Relaxed structures: amorphous SiO2/HfO2 with an oxide layer of 75% Ta and 25% C

Each slab has the added oxide between SiO2 below and HfO2 above. Learned potentials melted, quenched and relaxed it. DFT then relaxed only its middle, for up to 12 steps.

A slab (C2Hf24O115Si24Ta6), relaxed in r2SCAN:
171
Lattice="10.5 0 0 0 10.5 0 0 0 30" pbc="T T F"
O 4.412 6.795 5.353
O 7.144 5.593 5.454
O 6.762 8.245 5.493
O 9.366 8.758 5.501
O 7.743 0.365 5.687
O 1.712 7.989 5.683
O 9.973 4.476 5.936
O 1.966 5.513 5.889
Si 6.051 6.814 5.868
Si 2.872 6.86 6.074
Si 7.913 9.271 6.082
O 7.751 3.126 6.232
Si 8.308 4.665 6.258
Si 0.274 8.526 6.321
O 5.55 1.588 6.363
Si 7.18 1.645 6.562
Si 0.908 4.649 6.795
O 0.64 10.018 6.812
O 3.124 0.401 6.913
O 1.903 3.441 7.318
Si 4.538 0.977 7.481
O 5.881 6.712 7.48
O 10.245 7.582 7.521
O 8.402 5.485 7.655
O 3.268 7.054 7.651
O 7.734 9.245 7.73
Si 1.796 0.036 7.783
O 4.245 4.676 7.856
O 7.498 1.3 8.14
O 0.429 5.288 8.227
Si 4.544 6.226 8.238
Si 3.195 3.532 8.33
Si 9.655 6.299 8.306
O 5.365 10.351 8.331
O 4.045 2.17 8.439
O 1.057 1.199 8.678
Si 6.973 10.341 8.689
O 2.264 9.379 8.829
O 9.568 3.038 9.435
O 5.101 6.413 9.689
O 9.335 6.569 9.837
Si 0.084 1.786 9.879
O 2.812 4.079 9.873
O 7.092 9.744 10.156
Si 2.11 8.879 10.359
O 0.578 8.396 10.499
O 9.213 1.058 10.569
Si 8.44 2.538 10.609
O 6.801 2.303 10.812
O 3.238 7.799 10.754
Si 4.605 6.994 11.073
Si 9.94 7.399 11.082
O 1.005 1.977 11.229
Si 3.284 4.318 11.432
Si 7.183 8.836 11.48
O 2.37 10.052 11.454
O 5.853 7.871 11.649
O 4.22 3.006 11.737
O 8.75 3.694 11.721
O 8.586 8.074 11.651
O 4.215 5.622 11.828
Si 5.763 2.622 12.098
O 0.212 6.504 12.167
O 2.02 4.603 12.455
Ta 1.306 0.595 12.595
O 7.172 9.885 12.696
O 6.387 3.911 12.844
O 10.36 10.187 12.774
Si 7.97 4.165 13.059
O 5.689 1.412 13.166
Si 1.313 5.905 13.187
O 8.121 5.718 13.462
O 2.493 7.044 13.53
O 4.683 9.267 14.091
O 8.509 3.139 14.185
Ta 6.259 10.367 14.224
O 2.065 0.439 14.353
O 0.547 5.615 14.574
O 5.385 6.742 14.642
Ta 3.778 7.703 14.745
Hf 7.313 6.623 14.998
O 7.21 8.793 15.06
O 7.493 0.774 15.431
O 0.36 9.28 15.652
Si 1.751 10.088 15.747
O 4.715 1.035 15.806
O 10.007 1.064 15.754
C 4.901 2.218 15.863
Ta 9.028 2.553 15.898
O 5.105 3.37 15.924
O 9.028 7.372 15.868
O 2.851 8.839 15.925
Hf 8.942 9.669 16.003
O 7.611 5.017 16.203
O 3.55 6.278 16.184
Ta 10.163 5.914 16.314
O 10.226 3.904 16.363
O 2.059 0.512 17.014
O 0.999 6.934 16.984
C 3.278 5.833 17.314
O 2.762 4.671 17.417
O 8.226 2.425 17.642
O 8.489 9.914 17.89
O 9.187 5.702 18.091
Hf 7.474 4.401 18.172
O 3.508 6.546 18.398
O 5.698 9.953 18.396
O 6.05 5.642 18.527
O 5.989 2.573 18.632
O 0.512 9.421 18.612
Hf 7.065 0.805 18.68
O 0.603 2.449 18.702
O 3.078 2.416 18.732
Hf 1.637 7.76 18.751
Hf 1.985 0.584 18.99
Ta 1.87 3.922 19.096
O 1.076 5.736 19.124
O 3.016 9.117 19.167
O 8.628 4.119 19.953
Hf 9.63 9.428 20.047
O 8.573 0.758 20.093
Hf 4.635 2.481 20.129
Hf 4.89 5.832 20.084
Hf 9.748 5.978 20.089
O 8.718 7.671 20.06
Hf 4.755 9.571 20.082
Hf 9.75 2.414 20.206
O 3.369 4.343 20.216
O 3.502 0.716 20.375
O 0.601 0.662 20.597
O 6.001 0.762 20.585
O 0.699 7.715 20.571
O 5.488 7.696 20.588
O 0.674 3.961 20.683
O 5.856 4.177 20.712
O 4.699 2.432 22.282
O 9.953 2.431 22.258
O 4.698 5.931 22.28
O 9.951 5.929 22.257
O 4.698 9.431 22.281
O 9.951 9.43 22.258
O 1.981 2.424 22.467
O 7.226 2.433 22.465
O 1.979 5.926 22.464
O 7.225 5.931 22.466
O 1.98 9.427 22.467
O 7.223 9.432 22.468
Hf 0.866 0.675 22.745
Hf 0.866 4.175 22.743
Hf 0.865 7.676 22.743
Hf 6.11 0.682 22.762
Hf 6.11 4.181 22.763
Hf 6.11 7.68 22.763
Hf 8.703 2.43 23.845
Hf 8.703 5.929 23.845
Hf 8.702 9.43 23.845
Hf 3.446 2.425 23.864
Hf 3.445 5.925 23.862
Hf 3.446 9.425 23.864
O 4.741 0.679 24.237
O 9.993 0.68 24.213
O 4.741 4.179 24.239
O 9.996 4.177 24.213
O 4.741 7.677 24.238
O 9.995 7.681 24.212
O 2.297 0.675 24.285
O 7.555 0.683 24.28
O 2.298 4.175 24.28
O 7.556 4.182 24.281
O 2.298 7.675 24.281
O 7.556 7.68 24.279

A slab (C2Hf24O115Si24Ta6), relaxed in r2SCAN:
171
Lattice="10.5 0 0 0 10.5 0 0 0 30" pbc="T T F"
O 4.008 6.889 5.324
O 1.86 5.415 5.45
O 0.987 2.714 5.462
O 1.375 8.033 5.508
O 0.278 0.039 5.654
O 5.607 4.732 5.694
O 6.736 7.254 5.708
Si 2.464 6.873 5.92
O 9.162 8.438 5.862
O 5.872 1.86 6.045
Si 5.41 6.345 6.018
Si 0.933 4.253 6.083
O 9.908 4.815 6.189
Si 0.179 8.973 6.161
Si 1.073 1.298 6.313
O 6.916 9.828 6.307
O 2.594 0.757 6.535
Si 6.163 3.413 6.511
O 7.766 3.491 6.53
Si 7.649 8.38 6.499
Si 6.219 0.589 7.042
Si 8.824 4.387 7.329
O 2.664 7.051 7.54
O 1.383 4.031 7.613
O 5.21 6.527 7.616
O 4.829 0.07 7.738
O 0.527 1.597 7.843
O 0.377 8.959 7.759
Si 3.307 0.58 7.989
O 5.564 3.476 8.012
O 8.032 5.595 8.009
O 7.77 8.082 8.11
O 7.292 1.156 8.154
Si 3.836 6.4 8.467
O 3.392 2.081 8.612
Si 0.557 3.048 8.592
O 9.531 3.603 8.57
O 3.46 4.846 8.59
Si 4.21 3.451 8.876
Si 8.225 6.843 9.017
O 2.446 10.055 8.952
Si 1.004 9.383 9.202
O 9.724 7.193 9.594
Si 6.853 1.044 9.763
O 3.798 6.984 9.947
O 0.342 0.079 10.148
O 1.05 2.744 10.074
O 1.413 8.176 10.183
O 5.311 0.575 10.296
O 7.145 2.538 10.284
O 4.774 3.479 10.477
O 7.85 10.487 10.452
O 7.66 6.715 10.563
Si 1.172 1.313 10.845
Si 2.785 7.77 10.947
O 2.719 1.038 11.104
Si 9.147 7.226 11.163
Si 4.047 0.126 11.299
O 3.665 9.072 11.283
Si 6.159 3.258 11.357
O 8.955 8.661 11.899
Si 8.16 10.042 11.971
O 10.126 6.404 12.12
O 6.838 4.442 12.2
O 2.283 6.901 12.213
O 0.481 1.667 12.295
C 9.697 1.831 12.566
O 6.242 2.151 12.62
O 9.037 0.725 12.695
O 9.226 2.955 12.701
O 4.418 0.396 12.826
O 6.849 10.017 12.895
Si 0.919 6.649 13.11
Si 5.874 0.732 13.387
O 1.061 5.267 13.934
Ta 7.442 3.793 14.011
O 6.119 6.872 14.035
O 0.695 7.996 14.005
C 5.416 7.322 14.849
O 5.788 1.044 14.912
O 5.843 3.861 14.871
O 8.441 5.064 14.897
O 8.13 2.317 15.009
O 0.273 2.246 15.064
Ta 1.193 3.81 15.221
O 3.006 3.454 15.422
O 4.689 7.768 15.627
O 9.313 10.138 15.655
Hf 4.687 2.419 15.846
Ta 0.161 8.556 15.775
O 9.269 7.35 15.956
O 3.504 0.819 16.148
Ta 8.984 1.3 16.39
O 1.113 10.194 16.428
O 1.359 7.49 16.701
O 0.523 4.301 16.846
Ta 8.467 5.753 16.8
O 7.434 0.798 17.21
O 7.035 6.784 17.253
O 7.648 4.156 17.4
Ta 2.416 0.396 17.539
O 5.253 2.546 17.698
O 9.712 1.998 18.128
O 1.934 2.058 18.414
O 9.697 5.862 18.353
O 10.221 8.828 18.425
O 2.549 9.171 18.453
O 4.056 0.634 18.74
O 4.835 5.626 18.662
Hf 1.267 7.529 18.727
Hf 6.162 0.605 18.841
Hf 0.919 3.8 18.817
Hf 6.153 3.97 18.847
O 1.895 5.551 18.826
O 5.569 9.091 18.828
Hf 6.217 7.215 19.101
O 7.102 2.372 19.654
O 7.929 0.039 19.752
O 7.199 5.341 19.862
O 7.949 7.662 20.034
Hf 8.991 1.836 20.081
Hf 9.332 9.163 20.134
Hf 3.511 5.542 20.215
Hf 9.019 5.854 20.248
O 2.678 7.477 20.243
Hf 3.802 9.287 20.174
Hf 3.422 1.918 20.324
O 9.982 3.827 20.332
O 2.337 3.699 20.352
O 4.903 3.769 20.552
O 10.466 7.333 20.624
O 10.284 0.409 20.681
O 5.225 0.458 20.749
O 5.071 7.28 20.733
O 2.54 0.264 20.766
O 3.929 2.088 22.331
O 9.18 2.091 22.32
O 3.929 5.587 22.332
O 9.183 5.593 22.317
O 3.925 9.095 22.332
O 9.179 9.101 22.317
O 1.211 2.092 22.523
O 6.457 2.089 22.526
O 1.211 5.589 22.519
O 6.457 5.592 22.518
O 1.208 9.093 22.525
O 6.455 9.092 22.519
Hf 0.095 0.344 22.805
Hf 5.34 0.341 22.815
Hf 0.096 3.84 22.802
Hf 5.344 3.84 22.812
Hf 0.098 7.341 22.801
Hf 5.343 7.341 22.812
Hf 2.681 2.088 23.918
Hf 7.934 2.09 23.908
Hf 2.68 5.586 23.916
Hf 7.933 5.592 23.902
Hf 2.679 9.09 23.918
Hf 7.932 9.092 23.904
O 1.533 0.342 24.339
O 3.977 0.34 24.293
O 6.787 0.339 24.337
O 9.228 0.344 24.28
O 1.533 3.841 24.339
O 3.977 3.836 24.288
O 6.788 3.844 24.333
O 9.228 3.842 24.273
O 1.535 7.338 24.333
O 3.978 7.339 24.288
O 6.789 7.343 24.332
O 9.23 7.344 24.27

A slab (C2Hf24O115Si24Ta6), relaxed in r2SCAN:
171
Lattice="10.5 0 0 0 10.5 0 0 0 30" pbc="T T F"
O 7.545 0.778 5.22
O 10.329 0.141 5.336
O 1.851 8.677 5.448
O 4.796 1.503 5.564
O 2.276 0.732 5.714
O 6.737 3.185 5.732
O 2.401 5.958 5.666
Si 8.825 0.057 5.949
O 4.416 7.71 5.949
O 8.548 8.969 5.943
Si 6.364 1.635 5.977
Si 1.202 10.078 6.041
O 6.147 5.694 6.144
Si 2.773 7.508 6.101
O 2.776 3.269 6.224
Si 3.366 1.736 6.331
Si 2.027 4.667 6.634
O 0.393 4.509 6.68
Si 6.69 4.343 6.844
O 9.346 6.672 6.885
Si 5.548 6.995 6.905
Si 8.456 7.984 7.209
O 8.212 4.478 7.387
O 6.854 7.806 7.417
O 8.913 0.657 7.481
Si 9.656 5.201 7.495
O 6.475 1.238 7.559
O 0.888 9.844 7.632
O 2.497 7.604 7.701
O 3.584 1.217 7.846
O 5.593 3.934 7.987
O 2.55 5.073 8.122
O 4.798 6.534 8.266
Si 7.773 1.135 8.543
O 9.142 8.653 8.514
Si 3.217 6.475 8.612
Si 0.05 9.358 8.934
O 10.115 5.268 9.043
O 8.431 2.426 9.203
Si 3.771 1.207 9.454
O 7.543 0.04 9.696
Si 5.423 3.888 9.651
O 4.735 2.445 9.906
O 4.343 10.269 9.948
O 2.293 1.468 10.048
O 2.496 6.761 10.009
O 4.648 5.156 10.315
O 6.838 3.951 10.433
O 0.453 9.611 10.39
Si 8.104 2.99 10.7
Si 9.724 5.414 10.658
O 2.025 4.162 10.853
O 4.871 7.793 10.972
O 8.494 6.325 11.124
O 9.379 3.879 11.152
Si 2.044 5.733 11.2
Si 4.715 9.392 11.297
Si 7.536 0.136 11.353
O 0.484 6.06 11.467
O 7.706 1.739 11.63
Ta 1.72 2.422 11.603
Si 4.657 6.276 11.571
O 0.097 1.364 11.722
O 6.151 9.976 11.805
O 8.875 9.905 11.911
Si 10.443 10.281 11.896
O 3.203 6.04 12.276
O 3.53 9.572 12.351
O 5.813 5.94 12.591
O 2.931 1.964 12.73
Ta 7.64 6.328 12.938
O 0.967 9.726 12.959
O 0.809 3.632 13.393
O 5.926 2.925 13.563
O 7.711 7.932 13.551
Si 2.473 9.386 13.579
C 6.364 1.917 13.948
O 2.357 7.879 14.125
O 6.846 0.901 14.243
C 1.384 4.157 14.282
O 8.106 5.154 14.28
O 2.885 10.152 14.928
O 1.959 4.698 15.108
O 4.724 1.81 16.034
O 4.742 4.441 16.131
Ta 2.597 8.103 16.09
O 9.865 3.724 16.193
Hf 8.157 4.717 16.27
O 6.988 3.126 16.447
O 4.156 7.268 16.541
O 9.039 6.485 16.682
O 1.241 7.023 16.676
Hf 3.235 0.777 16.801
O 1.838 2.222 16.814
Si 5.403 3.079 16.757
O 2.416 9.455 17.314
Ta 0.434 3.132 17.652
Hf 4.601 5.644 17.666
O 6.744 5.677 17.683
Ta 10.26 6.977 17.977
O 10.339 8.85 18.144
O 9.832 1.734 18.163
O 0.286 4.997 18.345
O 4.285 0.567 18.387
O 5.081 3.358 18.378
O 2.856 5.281 18.427
O 8.321 4.052 19.076
Hf 9.994 0.032 19.246
O 8.626 6.892 19.319
O 5.051 8.533 19.324
O 1.434 3.04 19.423
O 8.186 9.904 19.426
Ta 7.208 5.542 19.549
O 5.199 5.609 19.72
O 0.723 6.976 19.779
O 1.484 0.004 19.968
Hf 1.759 5.173 19.995
Hf 4.985 0.002 20.123
O 6.232 1.626 20.39
Hf 4.973 3.155 20.462
Hf 8.183 8.422 20.707
Hf 1.623 8.512 20.726
O 3.655 1.538 20.795
O 10.029 1.471 20.839
Hf 8.705 2.974 20.754
O 2.906 6.827 20.823
Hf 1.679 1.841 20.94
Hf 4.848 7.439 20.86
O 6.866 6.833 21.035
O 6.823 4.137 21.12
O 10.135 9.146 21.138
O 3.125 4.082 21.19
O 10.155 4.227 21.217
O 3.458 9.348 21.241
O 6.504 9.416 21.298
O 1.457 2.94 22.848
O 4.959 2.94 22.846
O 8.461 2.942 22.844
O 1.45 8.191 22.841
O 4.96 8.19 22.841
O 8.47 8.192 22.841
O 1.458 0.218 23.035
O 4.959 0.215 23.037
O 8.461 0.218 23.032
O 1.456 5.466 23.037
O 4.957 5.465 23.038
O 8.458 5.468 23.033
Hf 10.206 4.349 23.328
Hf 3.205 4.351 23.331
Hf 6.708 4.351 23.328
Hf 3.206 9.604 23.324
Hf 6.711 9.603 23.322
Hf 10.209 9.599 23.326
Hf 1.458 1.684 24.43
Hf 4.959 1.687 24.427
Hf 8.461 1.685 24.426
Hf 1.455 6.938 24.425
Hf 4.958 6.937 24.424
Hf 8.46 6.937 24.424
O 3.208 2.98 24.803
O 6.71 2.979 24.799
O 10.204 2.977 24.802
O 3.204 8.23 24.792
O 6.711 8.23 24.792
O 10.209 8.229 24.804
O 3.208 0.538 24.852
O 6.71 0.538 24.851
O 10.208 0.534 24.853
O 3.206 5.791 24.853
O 6.708 5.79 24.851
O 10.205 5.786 24.853

A slab (C2Hf24O115Si24Ta6), relaxed in r2SCAN:
171
Lattice="10.5 0 0 0 10.5 0 0 0 30" pbc="T T F"
O 3.939 5.173 5.314
O 6.318 6.711 5.291
O 1.421 1.264 5.545
O 8.316 8.392 5.469
O 9.181 1.003 5.611
O 1.202 4.577 5.609
O 3.978 0.631 5.746
O 0.269 9.429 5.745
O 8.992 4.563 5.807
O 10.44 6.802 5.817
O 5.67 9.144 5.777
O 6.534 1.057 5.97
Si 5.37 5.598 5.982
Si 0.126 0.5 6.128
O 6.305 4.277 6.139
Si 6.825 8.054 6.052
Si 2.709 4.539 6.201
Si 9.786 8.22 6.176
Si 10.389 5.257 6.29
Si 5.329 0.082 6.42
Si 2.78 1.459 6.414
O 3.137 3.019 6.499
Si 7.97 1.132 6.692
Si 7.769 4.099 6.797
O 8.038 2.604 7.327
O 4.993 6.322 7.383
O 2.613 5.385 7.586
O 0.086 0.824 7.741
O 7.034 8.044 7.681
O 9.595 8.329 7.791
O 8.042 10.459 7.804
O 2.591 0.856 7.915
O 10.423 5.112 7.924
O 5.168 0.045 8.043
O 7.86 4.992 8.147
Si 3.793 6.082 8.426
Si 8.206 8.943 8.37
Si 1.27 0.757 8.842
Si 9.235 4.966 9.016
O 3.298 7.438 9.148
O 4.396 5.071 9.527
Si 5.112 0.276 9.637
O 1.152 9.855 9.639
O 9.414 3.624 9.915
O 1.31 1.921 9.963
O 8.158 8.876 9.96
O 4.31 1.621 10.141
O 9.109 6.176 10.088
O 6.619 0.583 10.157
O 4.522 9.422 10.366
Si 3.662 8.055 10.611
O 6.663 5.615 10.94
Si 5.076 5.373 10.957
Si 1.098 9.488 11.223
Si 8.161 5.99 11.409
O 4.419 6.829 11.426
Si 9.273 3.312 11.512
O 2.314 8.429 11.453
Si 8.545 8.862 11.531
Si 1.446 1.898 11.595
Si 4.436 2.384 11.605
Si 7.057 0.978 11.672
O 8.179 2.138 11.698
O 4.835 3.966 11.73
O 10.159 8.921 11.662
O 1.301 0.353 12.072
O 2.897 2.371 12.148
O 0.212 2.827 12.117
O 8.777 4.707 12.22
O 8.125 7.42 12.173
O 7.756 10.103 12.253
O 5.657 1.54 12.351
O 4.585 8.902 13.681
C 4.157 7.888 14.029
O 3.72 6.865 14.381
O 7.496 2.002 14.927
C 6.454 1.554 15.534
O 5.315 2.033 15.509
O 2.642 2.409 16.047
O 10.258 4.527 16.041
O 2.347 5.042 16.094
O 9.332 10.264 16.29
O 6.759 0.538 16.358
O 5.376 5.985 16.46
Hf 8.789 1.638 16.617
O 4.085 0.11 16.754
O 0.144 2.141 16.828
Ta 1.343 3.563 16.941
O 7.8 5.957 16.861
Ta 3.595 6.15 16.88
O 3.115 7.946 16.853
O 10.366 7.282 16.956
Ta 3.928 1.981 17.341
Ta 9.578 5.649 17.325
O 7.751 3.356 17.36
O 4.867 3.672 17.364
Ta 6.468 4.691 17.555
Hf 10.041 9.09 17.631
O 1.377 9.815 17.765
Ta 3.187 9.51 17.995
Hf 6.676 10.255 18.238
O 2.539 3.087 18.436
O 0.576 4.797 18.443
O 8.155 8.795 18.504
O 8.4 1.02 18.574
O 5.196 8.934 18.574
O 5.602 1.443 18.683
O 3.492 5.795 18.691
O 3.184 0.869 18.944
O 8.864 5.472 19.256
O 6.207 5.069 19.371
O 0.175 2.051 19.643
O 10.39 8.659 19.722
O 3.091 8.694 19.812
Hf 1.962 1.923 20.277
O 6.778 10.046 20.349
Hf 8.896 1.771 20.396
Hf 0.165 5.175 20.494
Hf 8.445 8.674 20.507
Hf 3.285 5.263 20.569
Hf 5.116 8.655 20.615
Hf 5.445 1.732 20.672
O 7.116 2.754 20.683
O 6.871 7.336 20.742
Hf 7.567 5.384 20.788
O 1.646 6.539 20.772
O 1.722 3.933 20.875
Hf 1.433 8.744 20.949
O 1.655 0.14 21.124
O 4.181 3.283 21.053
O 9.306 3.777 21.233
O 9.294 6.778 21.276
O 4.27 6.875 21.283
O 4.452 10.493 21.282
O 9.18 10.468 21.258
O 0.322 1.706 22.855
O 5.572 1.706 22.858
O 0.323 5.215 22.853
O 5.573 5.211 22.857
O 0.324 8.713 22.854
O 5.573 8.712 22.857
O 8.294 5.215 23.049
O 3.045 1.716 23.051
O 8.294 1.717 23.051
O 3.046 5.215 23.052
O 3.045 8.714 23.05
O 8.296 8.714 23.05
Hf 4.16 3.466 23.344
Hf 9.408 3.467 23.34
Hf 4.16 6.966 23.341
Hf 9.411 6.965 23.338
Hf 4.161 10.465 23.34
Hf 9.411 10.465 23.338
Hf 1.575 1.712 24.44
Hf 6.825 1.713 24.441
Hf 1.574 5.214 24.439
Hf 6.825 5.214 24.442
Hf 1.575 8.713 24.439
Hf 6.827 8.713 24.441
O 0.282 3.466 24.809
O 5.532 3.464 24.815
O 0.281 6.966 24.811
O 5.532 6.968 24.813
O 0.281 10.465 24.811
O 5.532 10.466 24.813
O 2.722 3.464 24.867
O 7.973 3.466 24.867
O 2.722 6.964 24.865
O 7.974 6.963 24.866
O 2.722 10.464 24.864
O 7.973 10.464 24.864

A slab (C2Hf24O115Si24Ta6), relaxed in r2SCAN:
171
Lattice="10.5 0 0 0 10.5 0 0 0 30" pbc="T T F"
O 1.486 5.811 5.211
O 1.448 0.438 5.504
O 2.027 2.975 5.467
O 0.643 8.482 5.567
O 9.312 0.175 5.885
O 3.98 1.221 5.882
Si 1.259 4.335 5.924
O 6.756 0.891 6.047
O 10.128 4.132 5.963
Si 1.515 7.2 6.12
O 5.111 9.277 6.128
Si 0.287 9.986 6.126
Si 2.407 1.551 6.2
O 3.102 7.544 6.333
Si 5.26 0.381 6.453
Si 8.188 0.898 6.859
Si 4.492 8.036 7.011
O 7.865 5.227 7.14
O 8.543 2.497 7.186
Si 9.067 4.085 7.219
O 5.612 6.841 7.207
O 1.867 4.511 7.427
O 0.76 6.857 7.526
O 0.387 9.993 7.75
O 2.063 1.444 7.831
Si 6.961 6.324 8.006
O 5.217 0.581 8.053
O 8.077 10.421 8.205
Si 0.943 5.465 8.347
O 7.754 7.709 8.438
O 10.018 4.666 8.47
O 4.125 8.691 8.468
Si 0.948 0.635 8.751
Si 7.681 9.158 9.136
O 10.262 1.681 9.159
Si 4.861 9.972 9.161
O 6.841 5.5 9.412
O 1.721 5.565 9.743
O 6.182 9.257 9.684
O 8.371 3.332 10.098
O 1.489 0.106 10.182
O 1.518 8.09 10.187
O 4.249 0.172 10.493
Si 9.587 2.313 10.494
Si 7.79 4.792 10.54
O 8.451 9.375 10.53
Si 1.929 6.685 10.873
O 9.056 5.701 11.014
Si 1.432 9.346 11.205
O 0.252 2.964 11.392
O 9.026 1.196 11.498
O 6.571 0.711 11.635
O 3.366 6.794 11.571
Si 8.017 10.472 11.673
O 6.846 4.606 11.819
Si 4.989 0.504 11.926
O 0.904 6.43 12.078
O 0.078 9.296 12.075
O 2.591 9.174 12.324
Si 9.905 5.952 12.373
O 4.273 1.797 12.614
O 5.632 6.946 12.578
O 2.218 3.577 12.783
Si 0.63 3.324 12.921
O 4.591 4.46 12.949
Si 5.925 5.372 12.892
Ta 4.085 8.016 12.917
O 4.999 9.671 12.874
O 8.253 9.687 13.079
O 10.162 4.6 13.237
O 9.204 7.183 13.162
Si 9.588 8.761 13.224
Si 3.699 3.177 13.284
O 0.451 2.213 14.132
O 6.636 5.4 14.307
O 10.289 9.018 14.651
O 6.294 1.26 14.802
O 3.876 7.575 14.756
O 3.55 3.059 14.916
C 7.426 1.227 15.045
O 8.561 1.197 15.279
O 8.759 4.376 15.412
O 1.206 4.282 15.676
Ta 0.659 1.972 16.031
O 4.625 5.142 16.021
Hf 6.921 4.921 16.168
O 10.44 6.895 16.177
O 0.759 0.106 16.426
Ta 2.968 4.18 16.38
Ta 10.385 8.819 16.511
Ta 9.994 5.079 16.555
Ta 4.329 7.017 16.61
O 5.385 8.798 16.662
O 2.544 6.15 16.773
O 9.974 2.853 17.049
O 8.724 9.415 16.95
O 2.26 2.441 17.065
O 6.649 3.278 17.189
O 8.377 5.857 17.329
O 6.03 6.455 17.394
C 4.907 9.783 17.367
O 3.647 9.874 17.477
O 5.779 0.047 17.933
O 1.071 8.288 18.203
O 0.419 4.931 18.394
O 3.168 4.394 18.528
O 3.752 7.421 18.481
Hf 7.601 9.669 18.694
O 8.321 1.037 18.848
O 0.696 1.022 18.868
Hf 1.929 6.368 18.859
O 8.762 7.953 18.881
Hf 7.235 2.76 18.999
Hf 7.35 6.472 19.09
Hf 2.159 10.049 19.105
Hf 1.997 2.619 19.209
O 3.199 1.152 19.35
O 8.123 4.524 19.266
O 6.274 8.373 19.514
O 5.611 2.974 19.966
O 5.699 5.982 20.225
Hf 9.788 1.067 20.368
O 0.365 2.932 20.429
Hf 4.394 4.404 20.391
Hf 9.776 4.617 20.39
O 0.526 6.408 20.375
Hf 4.568 7.782 20.389
Hf 9.939 8.118 20.494
O 3.217 9.259 20.611
O 0.552 9.763 20.553
O 3.121 6.234 20.68
O 8.451 9.788 20.704
O 8.437 2.676 20.852
O 2.935 3.155 20.902
O 8.485 6.38 20.881
O 4.345 1.014 22.493
O 9.592 1.024 22.481
O 4.349 4.517 22.491
O 9.593 4.521 22.485
O 4.349 8.009 22.496
O 9.596 8.018 22.486
O 1.818 1.009 22.677
O 7.064 1.024 22.685
O 1.818 4.509 22.679
O 7.066 4.526 22.69
O 1.822 8.008 22.684
O 7.067 8.021 22.688
Hf 2.934 2.761 22.97
Hf 8.18 2.774 22.97
Hf 2.937 6.257 22.974
Hf 8.182 6.273 22.974
Hf 2.935 9.76 22.975
Hf 8.179 9.773 22.968
Hf 0.345 1.012 24.065
Hf 5.596 1.019 24.079
Hf 0.346 4.51 24.068
Hf 5.595 4.519 24.081
Hf 0.347 8.01 24.07
Hf 5.598 8.017 24.083
O 4.302 2.769 24.448
O 9.552 2.769 24.441
O 9.55 6.267 24.447
O 9.549 9.773 24.439
O 1.494 2.758 24.492
O 6.745 2.77 24.501
O 1.491 6.257 24.493
O 4.299 6.261 24.456
O 6.744 6.273 24.506
O 1.49 9.759 24.492
O 4.299 9.766 24.454
O 6.742 9.771 24.498
